Relaxed structures from a DFT study of an adlayer of SiH3 on Si-terminated tetragonal MoSi2(112)

They can include metastable forms and reference structures, such as a clean host or a free molecule. Learned potentials proposed many of the starting structures, and made any amorphous part.

A slab (H3Mo24Si61), relaxed in rev-vdW-DF2 with the first 48 atoms held:
88
Lattice="12.8556 0 0 -3.222 9.6417 0 0 0 25" pbc="T T F"
Si 3.178 3.18 6
Si 9.606 3.18 6
Si -0.039 6.394 6
Si 6.389 6.394 6
Si 3.172 9.608 6
Si 9.6 9.608 6
Si 5.609 2.397 6.673
Si 12.036 2.397 6.673
Si 2.392 5.611 6.673
Si 8.82 5.611 6.673
Si -0.825 8.825 6.673
Si 5.603 8.825 6.673
Mo 1.581 1.583 7.321
Mo 8.009 1.583 7.321
Mo 4.793 4.797 7.321
Mo 11.22 4.797 7.321
Mo 1.576 8.011 7.321
Mo 8.004 8.011 7.321
Si 3.982 0.769 7.968
Si 10.41 0.769 7.968
Si 0.765 3.983 7.968
Si 7.193 3.983 7.968
Si 3.977 7.197 7.968
Si 10.404 7.197 7.968
Si 3.196 3.199 8.641
Si 9.624 3.199 8.641
Si -0.02 6.413 8.641
Si 6.407 6.413 8.641
Si 3.191 9.627 8.641
Si 9.619 9.627 8.641
Mo 5.597 2.385 9.289
Mo 12.024 2.385 9.289
Mo 2.38 5.599 9.289
Mo 8.808 5.599 9.289
Mo -0.836 8.813 9.289
Mo 5.591 8.813 9.289
Si 1.57 1.571 9.937
Si 7.997 1.571 9.937
Si 4.781 4.785 9.937
Si 11.209 4.785 9.937
Si 1.564 7.999 9.937
Si 7.992 7.999 9.937
Si 4 0.787 10.609
Si 10.428 0.787 10.609
Si 0.784 4.001 10.609
Si 7.212 4.001 10.609
Si 3.995 7.215 10.609
Si 10.423 7.215 10.609
Mo 3.187 3.19 11.263
Mo 9.618 3.192 11.263
Mo -0.018 6.401 11.255
Mo 6.401 6.404 11.263
Mo 3.185 9.618 11.261
Mo 9.608 9.623 11.259
Si 5.605 2.403 11.848
Si 12.032 2.406 11.846
Si 2.388 5.619 11.847
Si -0.819 8.829 11.844
Si 5.605 8.831 11.847
Si 8.825 5.613 11.866
Si 1.588 1.568 12.723
Si 8.02 1.569 12.728
Si 4.802 4.784 12.729
Si 1.585 7.998 12.733
Si 8.023 7.99 12.741
Si 11.218 4.8 12.753
Mo -2.409 7.228 13.142
Mo 4.022 0.806 13.173
Mo 10.451 0.81 13.176
Mo 0.802 4.019 13.169
Mo 7.227 4.015 13.162
Mo 4.022 7.234 13.167
Si 3.215 3.145 13.861
Si 9.623 3.17 13.852
Si 6.448 6.35 13.86
Si -0.003 6.366 13.857
Si 3.212 9.575 13.858
Si 9.639 9.561 13.862
Si -0.608 2.295 14.314
Si 5.832 2.304 14.317
Si 2.607 5.512 14.316
Si -0.669 8.742 14.309
Si 5.819 8.723 14.315
Si 9.03 5.506 14.463
Si 9.033 5.684 16.808
H 8.441 7.006 17.187
H 10.448 5.64 17.293
H 8.251 4.589 17.461

A slab (H3Mo24Si61), relaxed in rev-vdW-DF2 with the first 48 atoms held:
88
Lattice="12.8556 0 0 -3.222 9.6417 0 0 0 25" pbc="T T F"
Si 3.178 3.18 6
Si 9.606 3.18 6
Si -0.039 6.394 6
Si 6.389 6.394 6
Si 3.172 9.608 6
Si 9.6 9.608 6
Si 5.609 2.397 6.673
Si 12.036 2.397 6.673
Si 2.392 5.611 6.673
Si 8.82 5.611 6.673
Si -0.825 8.825 6.673
Si 5.603 8.825 6.673
Mo 1.581 1.583 7.321
Mo 8.009 1.583 7.321
Mo 4.793 4.797 7.321
Mo 11.22 4.797 7.321
Mo 1.576 8.011 7.321
Mo 8.004 8.011 7.321
Si 3.982 0.769 7.968
Si 10.41 0.769 7.968
Si 0.765 3.983 7.968
Si 7.193 3.983 7.968
Si 3.977 7.197 7.968
Si 10.404 7.197 7.968
Si 3.196 3.199 8.641
Si 9.624 3.199 8.641
Si -0.02 6.413 8.641
Si 6.407 6.413 8.641
Si 3.191 9.627 8.641
Si 9.619 9.627 8.641
Mo 5.597 2.385 9.289
Mo 12.024 2.385 9.289
Mo 2.38 5.599 9.289
Mo 8.808 5.599 9.289
Mo -0.836 8.813 9.289
Mo 5.591 8.813 9.289
Si 1.57 1.571 9.937
Si 7.997 1.571 9.937
Si 4.781 4.785 9.937
Si 11.209 4.785 9.937
Si 1.564 7.999 9.937
Si 7.992 7.999 9.937
Si 4 0.787 10.609
Si 10.428 0.787 10.609
Si 0.784 4.001 10.609
Si 7.212 4.001 10.609
Si 3.995 7.215 10.609
Si 10.423 7.215 10.609
Mo 3.187 3.19 11.263
Mo 9.618 3.192 11.263
Mo -0.018 6.401 11.255
Mo 6.401 6.403 11.264
Mo 3.185 9.618 11.261
Mo 9.608 9.623 11.259
Si 5.606 2.403 11.848
Si 12.032 2.406 11.846
Si 2.388 5.619 11.847
Si -0.819 8.829 11.844
Si 5.605 8.83 11.847
Si 8.825 5.613 11.867
Si 1.588 1.568 12.723
Si 8.02 1.569 12.727
Si 4.802 4.784 12.73
Si 1.585 7.999 12.733
Si 8.023 7.991 12.741
Si 11.218 4.8 12.752
Mo -2.409 7.228 13.141
Mo 4.023 0.807 13.173
Mo 10.451 0.811 13.175
Mo 0.802 4.019 13.169
Mo 7.228 4.015 13.163
Mo 4.022 7.234 13.167
Si 3.215 3.145 13.861
Si 9.623 3.17 13.851
Si -0.003 6.367 13.857
Si 6.449 6.35 13.861
Si 3.213 9.575 13.858
Si 9.64 9.561 13.862
Si -0.609 2.296 14.314
Si 5.832 2.304 14.317
Si 2.607 5.513 14.316
Si -0.669 8.742 14.309
Si 5.817 8.725 14.316
Si 9.031 5.508 14.464
Si 9.041 5.673 16.81
H 8.446 6.989 17.202
H 10.458 5.628 17.289
H 8.265 4.57 17.456

A slab (H3Mo24Si61), relaxed in rev-vdW-DF2 with the first 48 atoms held:
88
Lattice="12.8556 0 0 -3.222 9.6417 0 0 0 25" pbc="T T F"
Si 3.178 3.18 6
Si 9.606 3.18 6
Si -0.039 6.394 6
Si 6.389 6.394 6
Si 3.172 9.608 6
Si 9.6 9.608 6
Si 5.609 2.397 6.673
Si 12.036 2.397 6.673
Si 2.392 5.611 6.673
Si 8.82 5.611 6.673
Si -0.825 8.825 6.673
Si 5.603 8.825 6.673
Mo 1.581 1.583 7.321
Mo 8.009 1.583 7.321
Mo 4.793 4.797 7.321
Mo 11.22 4.797 7.321
Mo 1.576 8.011 7.321
Mo 8.004 8.011 7.321
Si 3.982 0.769 7.968
Si 10.41 0.769 7.968
Si 0.765 3.983 7.968
Si 7.193 3.983 7.968
Si 3.977 7.197 7.968
Si 10.404 7.197 7.968
Si 3.196 3.199 8.641
Si 9.624 3.199 8.641
Si -0.02 6.413 8.641
Si 6.407 6.413 8.641
Si 3.191 9.627 8.641
Si 9.619 9.627 8.641
Mo 5.597 2.385 9.289
Mo 12.024 2.385 9.289
Mo 2.38 5.599 9.289
Mo 8.808 5.599 9.289
Mo -0.836 8.813 9.289
Mo 5.591 8.813 9.289
Si 1.57 1.571 9.937
Si 7.997 1.571 9.937
Si 4.781 4.785 9.937
Si 11.209 4.785 9.937
Si 1.564 7.999 9.937
Si 7.992 7.999 9.937
Si 4 0.787 10.609
Si 10.428 0.787 10.609
Si 0.784 4.001 10.609
Si 7.212 4.001 10.609
Si 3.995 7.215 10.609
Si 10.423 7.215 10.609
Mo 3.188 3.186 11.267
Mo 9.621 3.197 11.282
Mo -0.039 6.405 11.288
Mo 6.399 6.402 11.265
Mo 3.179 9.613 11.262
Mo 9.615 9.602 11.267
Si 5.607 2.404 11.848
Si 8.804 5.632 11.821
Si 12.049 2.387 11.863
Si 2.391 5.61 11.86
Si -0.834 8.845 11.863
Si 5.605 8.826 11.856
Si 1.606 1.567 12.742
Si 8.012 1.555 12.716
Si 4.804 4.779 12.728
Si 11.244 4.77 12.691
Si 1.618 7.996 12.683
Si 7.999 7.987 12.736
Mo 4.046 0.823 13.171
Mo 10.458 0.798 13.171
Mo 0.81 4.018 13.177
Mo 7.229 4.019 13.166
Mo -2.42 7.24 13.245
Mo 4.021 7.24 13.174
Si 9.642 9.608 13.829
Si 3.226 3.137 13.869
Si 9.643 3.08 13.87
Si -0.006 6.307 13.888
Si 6.435 6.356 13.87
Si 3.229 9.576 13.864
Si 5.864 2.291 14.323
Si 9.109 5.343 14.291
Si 2.678 5.476 14.34
Si -0.371 8.635 14.322
Si 5.826 8.724 14.35
Si -0.579 2.293 14.372
Si 9.919 7.181 15.693
H 9.135 5.634 15.94
H 8.769 7.887 16.346
H -1.919 6.891 16.759

A slab (H9Mo24Si63), relaxed in rev-vdW-DF2 with the first 48 atoms held:
96
Lattice="12.8556 0 0 -3.222 9.6417 0 0 0 25" pbc="T T F"
Si 3.178 3.18 6
Si 9.606 3.18 6
Si -0.039 6.394 6
Si 6.389 6.394 6
Si 3.172 9.608 6
Si 9.6 9.608 6
Si 5.609 2.397 6.673
Si 12.036 2.397 6.673
Si 2.392 5.611 6.673
Si 8.82 5.611 6.673
Si -0.825 8.825 6.673
Si 5.603 8.825 6.673
Mo 1.581 1.583 7.321
Mo 8.009 1.583 7.321
Mo 4.793 4.797 7.321
Mo 11.22 4.797 7.321
Mo 1.576 8.011 7.321
Mo 8.004 8.011 7.321
Si 3.982 0.769 7.968
Si 10.41 0.769 7.968
Si 0.765 3.983 7.968
Si 7.193 3.983 7.968
Si 3.977 7.197 7.968
Si 10.404 7.197 7.968
Si 3.196 3.199 8.641
Si 9.624 3.199 8.641
Si -0.02 6.413 8.641
Si 6.407 6.413 8.641
Si 3.191 9.627 8.641
Si 9.619 9.627 8.641
Mo 5.597 2.385 9.289
Mo 12.024 2.385 9.289
Mo 2.38 5.599 9.289
Mo 8.808 5.599 9.289
Mo -0.836 8.813 9.289
Mo 5.591 8.813 9.289
Si 1.57 1.571 9.937
Si 7.997 1.571 9.937
Si 4.781 4.785 9.937
Si 11.209 4.785 9.937
Si 1.564 7.999 9.937
Si 7.992 7.999 9.937
Si 4 0.787 10.609
Si 10.428 0.787 10.609
Si 0.784 4.001 10.609
Si 7.212 4.001 10.609
Si 3.995 7.215 10.609
Si 10.423 7.215 10.609
Mo 3.204 3.193 11.26
Mo 9.625 3.191 11.257
Mo -0.027 6.413 11.258
Mo 6.409 6.409 11.25
Mo 3.182 9.628 11.254
Mo 9.613 9.62 11.261
Si 8.824 5.615 11.843
Si -0.823 8.828 11.846
Si 5.603 8.831 11.847
Si 5.606 2.402 11.87
Si 12.036 2.398 11.872
Si 2.401 5.613 11.869
Si 8 1.585 12.745
Si 11.236 4.782 12.747
Si 1.588 7.988 12.745
Si 8.009 8.001 12.72
Si 1.573 1.587 12.753
Si 4.795 4.792 12.768
Mo 0.798 4.004 13.122
Mo 7.231 4.01 13.147
Mo 4.016 7.232 13.143
Mo 4.01 0.8 13.17
Mo 10.436 0.796 13.161
Mo -2.41 7.236 13.181
Si 3.184 9.589 13.844
Si 9.649 3.14 13.856
Si 3.192 3.165 13.858
Si 0.009 6.339 13.857
Si 6.412 6.362 13.851
Si 9.599 9.609 13.851
Si 8.941 5.551 14.3
Si -0.673 8.78 14.307
Si 5.733 8.764 14.311
Si -0.653 2.337 14.474
Si 5.797 2.296 14.468
Si 2.531 5.539 14.453
Si -0.665 2.416 16.827
Si 5.918 2.355 16.818
Si 2.572 5.916 16.778
H 1.954 7.259 17.017
H 7.361 2.28 17.211
H 3.994 5.956 17.24
H 0.729 2.196 17.323
H 5.355 3.648 17.317
H -1.12 3.773 17.265
H 5.175 1.217 17.442
H 11.287 1.379 17.416
H 1.827 4.884 17.564

A slab (H9Mo24Si63), relaxed in rev-vdW-DF2 with the first 48 atoms held:
96
Lattice="12.8556 0 0 -3.222 9.6417 0 0 0 25" pbc="T T F"
Si 3.178 3.18 6
Si 9.606 3.18 6
Si -0.039 6.394 6
Si 6.389 6.394 6
Si 3.172 9.608 6
Si 9.6 9.608 6
Si 5.609 2.397 6.673
Si 12.036 2.397 6.673
Si 2.392 5.611 6.673
Si 8.82 5.611 6.673
Si -0.825 8.825 6.673
Si 5.603 8.825 6.673
Mo 1.581 1.583 7.321
Mo 8.009 1.583 7.321
Mo 4.793 4.797 7.321
Mo 11.22 4.797 7.321
Mo 1.576 8.011 7.321
Mo 8.004 8.011 7.321
Si 3.982 0.769 7.968
Si 10.41 0.769 7.968
Si 0.765 3.983 7.968
Si 7.193 3.983 7.968
Si 3.977 7.197 7.968
Si 10.404 7.197 7.968
Si 3.196 3.199 8.641
Si 9.624 3.199 8.641
Si -0.02 6.413 8.641
Si 6.407 6.413 8.641
Si 3.191 9.627 8.641
Si 9.619 9.627 8.641
Mo 5.597 2.385 9.289
Mo 12.024 2.385 9.289
Mo 2.38 5.599 9.289
Mo 8.808 5.599 9.289
Mo -0.836 8.813 9.289
Mo 5.591 8.813 9.289
Si 1.57 1.571 9.937
Si 7.997 1.571 9.937
Si 4.781 4.785 9.937
Si 11.209 4.785 9.937
Si 1.564 7.999 9.937
Si 7.992 7.999 9.937
Si 4 0.787 10.609
Si 10.428 0.787 10.609
Si 0.784 4.001 10.609
Si 7.212 4.001 10.609
Si 3.995 7.215 10.609
Si 10.423 7.215 10.609
Mo 3.201 3.186 11.264
Mo 9.62 3.198 11.282
Mo -0.041 6.414 11.296
Mo 6.411 6.4 11.253
Mo 3.175 9.62 11.259
Mo 9.621 9.604 11.273
Si 5.603 2.406 11.846
Si 8.8 5.63 11.827
Si 5.608 8.824 11.849
Si -0.838 8.851 11.847
Si 12.049 2.384 11.877
Si 2.4 5.602 11.879
Si 1.6 1.582 12.745
Si 8.01 1.554 12.712
Si 11.251 4.763 12.687
Si 1.636 7.984 12.682
Si 7.996 7.982 12.722
Si 4.79 4.792 12.752
Mo 0.802 3.996 13.132
Mo 4.022 7.228 13.14
Mo 4.038 0.821 13.181
Mo 10.449 0.783 13.159
Mo 7.225 4.011 13.17
Mo 10.431 7.24 13.251
Si 9.604 9.612 13.826
Si 9.662 3.055 13.871
Si 3.18 3.155 13.867
Si 0.002 6.247 13.916
Si 6.424 6.35 13.861
Si 3.227 9.556 13.868
Si 5.836 2.296 14.31
Si 9.132 5.315 14.291
Si -0.366 8.591 14.258
Si 5.786 8.73 14.322
Si -0.519 2.253 14.51
Si 2.641 5.482 14.468
Si 9.829 7.211 15.682
H 9.134 5.63 15.943
H 8.623 7.871 16.28
Si 2.659 5.713 16.809
H -2.021 7.015 16.78
Si -0.654 2.254 16.86
H 2.074 7.048 17.151
H 11.623 3.558 17.317
H 4.079 5.681 17.282
H 11.346 1.136 17.367
H 0.72 2.122 17.44
H 1.882 4.646 17.513

A slab (H9Mo24Si63), relaxed in rev-vdW-DF2 with the first 48 atoms held:
96
Lattice="12.8556 0 0 -3.222 9.6417 0 0 0 25" pbc="T T F"
Si 3.178 3.18 6
Si 9.606 3.18 6
Si -0.039 6.394 6
Si 6.389 6.394 6
Si 3.172 9.608 6
Si 9.6 9.608 6
Si 5.609 2.397 6.673
Si 12.036 2.397 6.673
Si 2.392 5.611 6.673
Si 8.82 5.611 6.673
Si -0.825 8.825 6.673
Si 5.603 8.825 6.673
Mo 1.581 1.583 7.321
Mo 8.009 1.583 7.321
Mo 4.793 4.797 7.321
Mo 11.22 4.797 7.321
Mo 1.576 8.011 7.321
Mo 8.004 8.011 7.321
Si 3.982 0.769 7.968
Si 10.41 0.769 7.968
Si 0.765 3.983 7.968
Si 7.193 3.983 7.968
Si 3.977 7.197 7.968
Si 10.404 7.197 7.968
Si 3.196 3.199 8.641
Si 9.624 3.199 8.641
Si -0.02 6.413 8.641
Si 6.407 6.413 8.641
Si 3.191 9.627 8.641
Si 9.619 9.627 8.641
Mo 5.597 2.385 9.289
Mo 12.024 2.385 9.289
Mo 2.38 5.599 9.289
Mo 8.808 5.599 9.289
Mo -0.836 8.813 9.289
Mo 5.591 8.813 9.289
Si 1.57 1.571 9.937
Si 7.997 1.571 9.937
Si 4.781 4.785 9.937
Si 11.209 4.785 9.937
Si 1.564 7.999 9.937
Si 7.992 7.999 9.937
Si 4 0.787 10.609
Si 10.428 0.787 10.609
Si 0.784 4.001 10.609
Si 7.212 4.001 10.609
Si 3.995 7.215 10.609
Si 10.423 7.215 10.609
Mo 3.198 3.197 11.257
Mo 9.629 3.188 11.252
Mo -0.027 6.412 11.254
Mo 6.399 6.413 11.256
Mo 3.194 9.619 11.259
Mo 9.613 9.624 11.265
Si 2.397 5.617 11.844
Si 8.825 5.614 11.847
Si 5.596 8.831 11.847
Si 5.612 2.399 11.871
Si 12.038 2.401 11.87
Si -0.825 8.826 11.87
Si 4.807 4.779 12.742
Si 11.234 4.777 12.745
Si 1.564 8.011 12.748
Si 8.008 8 12.726
Si 1.586 1.582 12.76
Si 8.001 1.587 12.755
Mo 4.007 0.789 13.124
Mo 0.806 4.016 13.149
Mo 7.235 4.014 13.137
Mo 10.442 0.796 13.167
Mo 4.009 7.234 13.182
Mo 10.436 7.229 13.163
Si 9.644 3.147 13.849
Si -0.037 6.386 13.845
Si 3.224 3.124 13.861
Si 6.42 6.357 13.856
Si 3.159 9.606 13.856
Si 9.634 9.59 13.855
Si 2.501 5.549 14.3
Si 8.962 5.555 14.309
Si 5.764 8.767 14.31
Si -0.642 2.312 14.462
Si 5.735 2.341 14.454
Si -0.657 8.76 14.479
Si -0.679 2.624 16.796
Si 5.841 2.584 16.792
Si -0.632 8.718 16.835
H 11.493 3.93 17.063
H 5.412 3.975 17.137
H 7.264 2.401 17.223
H 0.725 2.708 17.305
H 0.773 8.476 17.291
H 2.136 0.397 17.372
H -1.516 7.636 17.369
H 11.45 1.531 17.515
H 4.976 1.607 17.523

A slab (H9Mo24Si63), relaxed in rev-vdW-DF2 with the first 48 atoms held:
96
Lattice="12.8556 0 0 -3.222 9.6417 0 0 0 25" pbc="T T F"
Si 3.178 3.18 6
Si 9.606 3.18 6
Si -0.039 6.394 6
Si 6.389 6.394 6
Si 3.172 9.608 6
Si 9.6 9.608 6
Si 5.609 2.397 6.673
Si 12.036 2.397 6.673
Si 2.392 5.611 6.673
Si 8.82 5.611 6.673
Si -0.825 8.825 6.673
Si 5.603 8.825 6.673
Mo 1.581 1.583 7.321
Mo 8.009 1.583 7.321
Mo 4.793 4.797 7.321
Mo 11.22 4.797 7.321
Mo 1.576 8.011 7.321
Mo 8.004 8.011 7.321
Si 3.982 0.769 7.968
Si 10.41 0.769 7.968
Si 0.765 3.983 7.968
Si 7.193 3.983 7.968
Si 3.977 7.197 7.968
Si 10.404 7.197 7.968
Si 3.196 3.199 8.641
Si 9.624 3.199 8.641
Si -0.02 6.413 8.641
Si 6.407 6.413 8.641
Si 3.191 9.627 8.641
Si 9.619 9.627 8.641
Mo 5.597 2.385 9.289
Mo 12.024 2.385 9.289
Mo 2.38 5.599 9.289
Mo 8.808 5.599 9.289
Mo -0.836 8.813 9.289
Mo 5.591 8.813 9.289
Si 1.57 1.571 9.937
Si 7.997 1.571 9.937
Si 4.781 4.785 9.937
Si 11.209 4.785 9.937
Si 1.564 7.999 9.937
Si 7.992 7.999 9.937
Si 4 0.787 10.609
Si 10.428 0.787 10.609
Si 0.784 4.001 10.609
Si 7.212 4.001 10.609
Si 3.995 7.215 10.609
Si 10.423 7.215 10.609
Mo 3.184 3.186 11.266
Mo 9.623 3.177 11.274
Mo -0.019 6.397 11.262
Mo 6.418 6.408 11.275
Mo 3.182 9.626 11.263
Mo 9.598 9.628 11.286
Si 5.602 2.402 11.847
Si -0.82 8.823 11.847
Si 5.591 8.839 11.822
Si 12.02 2.421 11.857
Si 2.396 5.611 11.869
Si 8.829 5.602 11.872
Si 1.627 1.565 12.668
Si 8.004 1.554 12.717
Si 4.779 4.787 12.744
Si 1.596 7.984 12.737
Si 8.029 7.975 12.703
Si 11.24 4.798 12.75
Mo 4.013 7.216 13.121
Mo 4.023 0.809 13.186
Mo 0.817 4.024 13.167
Mo 7.228 4.001 13.168
Mo -2.406 7.219 13.151
Mo 10.432 0.813 13.254
Si 9.614 3.184 13.826
Si 3.197 3.163 13.863
Si 0.02 6.335 13.87
Si 6.43 6.286 13.87
Si 3.218 9.535 13.875
Si 9.625 9.489 13.899
Si -0.358 2.181 14.286
Si 5.84 2.282 14.313
Si 5.851 8.558 14.282
Si -0.592 8.688 14.3
Si 2.639 5.508 14.473
Si 9.088 5.471 14.488
Si 9.866 0.755 15.699
H 5.896 8.854 15.948
H 8.698 1.462 16.32
H 10.881 0.509 16.778
Si 2.634 5.611 16.822
Si 9.039 5.603 16.836
H 1.996 6.897 17.247
H 8.366 6.881 17.23
H 4.052 5.609 17.302
H 10.445 5.63 17.352
H 1.9 4.469 17.451
H 8.309 4.454 17.458

A slab (H12Mo24Si64), relaxed in rev-vdW-DF2 with the first 48 atoms held:
100
Lattice="12.8556 0 0 -3.222 9.6417 0 0 0 25" pbc="T T F"
Si 3.178 3.18 6
Si 9.606 3.18 6
Si -0.039 6.394 6
Si 6.389 6.394 6
Si 3.172 9.608 6
Si 9.6 9.608 6
Si 5.609 2.397 6.673
Si 12.036 2.397 6.673
Si 2.392 5.611 6.673
Si 8.82 5.611 6.673
Si -0.825 8.825 6.673
Si 5.603 8.825 6.673
Mo 1.581 1.583 7.321
Mo 8.009 1.583 7.321
Mo 4.793 4.797 7.321
Mo 11.22 4.797 7.321
Mo 1.576 8.011 7.321
Mo 8.004 8.011 7.321
Si 3.982 0.769 7.968
Si 10.41 0.769 7.968
Si 0.765 3.983 7.968
Si 7.193 3.983 7.968
Si 3.977 7.197 7.968
Si 10.404 7.197 7.968
Si 3.196 3.199 8.641
Si 9.624 3.199 8.641
Si -0.02 6.413 8.641
Si 6.407 6.413 8.641
Si 3.191 9.627 8.641
Si 9.619 9.627 8.641
Mo 5.597 2.385 9.289
Mo 12.024 2.385 9.289
Mo 2.38 5.599 9.289
Mo 8.808 5.599 9.289
Mo -0.836 8.813 9.289
Mo 5.591 8.813 9.289
Si 1.57 1.571 9.937
Si 7.997 1.571 9.937
Si 4.781 4.785 9.937
Si 11.209 4.785 9.937
Si 1.564 7.999 9.937
Si 7.992 7.999 9.937
Si 4 0.787 10.609
Si 10.428 0.787 10.609
Si 0.784 4.001 10.609
Si 7.212 4.001 10.609
Si 3.995 7.215 10.609
Si 10.423 7.215 10.609
Mo 3.202 3.195 11.261
Mo 9.629 3.195 11.261
Mo -0.017 6.411 11.252
Mo 6.41 6.411 11.252
Mo 3.184 9.627 11.252
Mo 9.611 9.627 11.252
Si -0.82 8.829 11.849
Si 5.608 8.829 11.849
Si 5.605 2.4 11.874
Si 12.033 2.4 11.874
Si 2.398 5.614 11.872
Si 8.826 5.614 11.872
Si 1.57 1.586 12.748
Si 7.998 1.586 12.748
Si 1.588 7.991 12.74
Si 8.016 7.991 12.74
Si 4.795 4.795 12.765
Si 11.223 4.795 12.765
Mo 0.794 4.003 13.126
Mo 7.222 4.003 13.126
Mo -2.409 7.232 13.146
Mo 4.018 7.232 13.146
Mo 4.008 0.799 13.165
Mo 10.436 0.799 13.165
Si 3.172 9.599 13.843
Si 9.6 9.599 13.843
Si 3.19 3.166 13.858
Si 9.618 3.166 13.858
Si -0.001 6.344 13.852
Si 6.426 6.343 13.852
Si -0.719 8.787 14.309
Si 5.709 8.787 14.309
Si -0.663 2.336 14.479
Si 5.764 2.336 14.479
Si 2.51 5.559 14.455
Si 8.938 5.558 14.455
Si -0.588 2.285 16.834
Si 5.836 2.286 16.834
Si 2.547 5.922 16.782
Si 8.976 5.919 16.782
H 1.992 7.293 17.021
H 8.414 7.285 17.025
H 0.836 2.087 17.253
H 7.258 2.084 17.256
H 3.964 5.889 17.259
H 10.394 5.893 17.258
H 4.997 1.175 17.381
H 11.432 1.172 17.382
H -1.072 3.588 17.388
H 5.354 3.59 17.387
H 1.742 4.923 17.551
H 8.177 4.913 17.55

A slab (H12Mo24Si64), relaxed in rev-vdW-DF2 with the first 48 atoms held:
100
Lattice="12.8556 0 0 -3.222 9.6417 0 0 0 25" pbc="T T F"
Si 3.178 3.18 6
Si 9.606 3.18 6
Si -0.039 6.394 6
Si 6.389 6.394 6
Si 3.172 9.608 6
Si 9.6 9.608 6
Si 5.609 2.397 6.673
Si 12.036 2.397 6.673
Si 2.392 5.611 6.673
Si 8.82 5.611 6.673
Si -0.825 8.825 6.673
Si 5.603 8.825 6.673
Mo 1.581 1.583 7.321
Mo 8.009 1.583 7.321
Mo 4.793 4.797 7.321
Mo 11.22 4.797 7.321
Mo 1.576 8.011 7.321
Mo 8.004 8.011 7.321
Si 3.982 0.769 7.968
Si 10.41 0.769 7.968
Si 0.765 3.983 7.968
Si 7.193 3.983 7.968
Si 3.977 7.197 7.968
Si 10.404 7.197 7.968
Si 3.196 3.199 8.641
Si 9.624 3.199 8.641
Si -0.02 6.413 8.641
Si 6.407 6.413 8.641
Si 3.191 9.627 8.641
Si 9.619 9.627 8.641
Mo 5.597 2.385 9.289
Mo 12.024 2.385 9.289
Mo 2.38 5.599 9.289
Mo 8.808 5.599 9.289
Mo -0.836 8.813 9.289
Mo 5.591 8.813 9.289
Si 1.57 1.571 9.937
Si 7.997 1.571 9.937
Si 4.781 4.785 9.937
Si 11.209 4.785 9.937
Si 1.564 7.999 9.937
Si 7.992 7.999 9.937
Si 4 0.787 10.609
Si 10.428 0.787 10.609
Si 0.784 4.001 10.609
Si 7.212 4.001 10.609
Si 3.995 7.215 10.609
Si 10.423 7.215 10.609
Mo 3.203 3.197 11.274
Mo 9.631 3.189 11.264
Mo -0.018 6.409 11.255
Mo 6.388 6.416 11.286
Mo 3.191 9.605 11.27
Mo 9.604 9.621 11.257
Si 2.377 5.626 11.825
Si -0.824 8.829 11.848
Si 5.617 2.388 11.879
Si 12.037 2.399 11.871
Si 8.829 5.604 11.879
Si 5.589 8.849 11.855
Si 1.564 1.572 12.738
Si 4.819 4.766 12.7
Si 1.57 7.985 12.716
Si 8.057 7.985 12.681
Si 8.027 1.585 12.75
Si 11.226 4.787 12.758
Mo 0.796 4 13.126
Mo 7.229 3.998 13.131
Mo -2.408 7.23 13.147
Mo 4.015 0.784 13.162
Mo 10.458 0.814 13.174
Mo 4.002 7.241 13.257
Si 3.173 9.614 13.823
Si 3.22 3.068 13.869
Si 9.63 3.148 13.866
Si -0.002 6.328 13.867
Si 6.434 6.263 13.898
Si 9.622 9.576 13.857
Si 2.639 5.343 14.281
Si 6.052 8.611 14.277
Si -0.657 8.725 14.308
Si -0.584 2.289 14.477
Si 5.884 2.265 14.504
Si 9.052 5.484 14.465
Si 3.433 7.177 15.705
H 2.682 5.642 15.951
H 2.271 7.892 16.327
Si -0.521 2.275 16.83
Si 9.022 5.833 16.794
H 4.451 6.926 16.78
Si 5.776 2.293 16.855
H 8.337 7.143 17.038
H 0.912 2.302 17.264
H 5.195 3.602 17.297
H 10.429 5.935 17.292
H 11.669 1.063 17.404
H 4.932 1.179 17.389
H 7.158 2.175 17.419
H 11.66 3.502 17.359
H 8.306 4.759 17.552
